Relaxed point defects in BiIn3Te2 (I4/mmm)

Each is one defect in a periodic cell, named by the atoms that it adds and removes. Nearby atoms may have rearranged, and its site needn't be the most stable one. Unless it was free, the lattice is the bulk crystal's, which may come from another functional.

One interstitial F atom (Bi12FIn36Te24), relaxed in r2SCAN with the lattice free:
73
Lattice="8.8501 -8.7962 0 -2.3305 -11.1135 -9.2771 -4.189 31.0231 0" pbc="T T T"
In 2.324 11.228 -6.262
In 2.136 -11.067 -6.195
In 2.221 -6.603 -6.16
In -2.188 -2.198 -6.175
In 2.153 -2.179 -6.17
In -2.241 2.23 -6.188
In 2.309 2.295 -6.193
In -2.136 6.679 -6.189
In 2.309 6.693 -6.202
Te 0.137 8.909 -6.156
In -2.146 11.053 -6.186
In 2.348 15.532 -6.175
In -2.089 15.598 -6.182
Te -4.369 17.763 -6.172
Te 4.39 -8.87 -6.117
Te 0.004 -8.804 -6.099
Te -0.04 -4.459 -6.095
Te 4.404 -4.333 -6.11
Te -0.005 0.044 -6.081
Te 4.449 0.014 -6.11
Te 0.024 4.418 -6.125
Te -4.291 13.296 -6.14
Te 0.037 13.374 -6.101
Te 0.196 17.784 -6.104
Te 6.557 -6.535 -3.182
Te 2.334 2.31 -3.185
Te -2.135 6.671 -3.18
Te 2.291 6.655 -3.189
Te -2.13 11.039 -3.167
Te 2.326 11.157 -3.203
Te 2.354 15.532 -3.158
Te -2.116 15.577 -3.173
Te -2.071 19.924 -3.174
Te 6.657 -11 -3.128
Te 2.229 -6.613 -3.144
In -0.022 -4.421 -3.082
In 4.431 -4.312 -3.101
Te 2.151 -2.146 -3.112
In 4.467 0.047 -3.088
In 0.018 4.418 -3.109
In 4.551 4.511 -3.124
In 0.143 8.915 -3.109
In 4.484 8.934 -3.114
In 0.09 13.344 -3.096
In 0.194 17.792 -3.095
In -4.211 22.205 -3.091
In 0.184 22.167 -3.098
In -0.007 0.115 -3.022
Bi 4.493 -4.323 -0.003
In 6.752 -2.242 -0.003
Bi 4.347 -0.228 -0.003
Bi 0.035 1.075 -0.003
In 6.643 2.071 -0.003
In 2.753 2.34 -0.003
Bi 0.116 4.346 -0.003
Bi 4.7 4.568 -0.003
In 2.319 6.537 -0.003
Bi 0.106 8.732 -0.003
Bi 4.445 8.816 -0.003
In 2.327 11.095 -0.003
Bi 0.028 13.161 -0.003
Bi 4.582 13.23 -0.003
In 2.257 15.331 -0.003
In -2.018 15.582 -0.003
Bi 4.596 17.473 -0.003
Bi 0.144 17.654 -0.003
In -2.168 19.746 -0.003
In 2.52 19.733 -0.003
F 4.575 20.776 -0.003
Bi 0.21 21.861 -0.003
In -1.935 24.189 -0.003
In 1.929 24.276 -0.003
In -2.206 28.569 -0.003
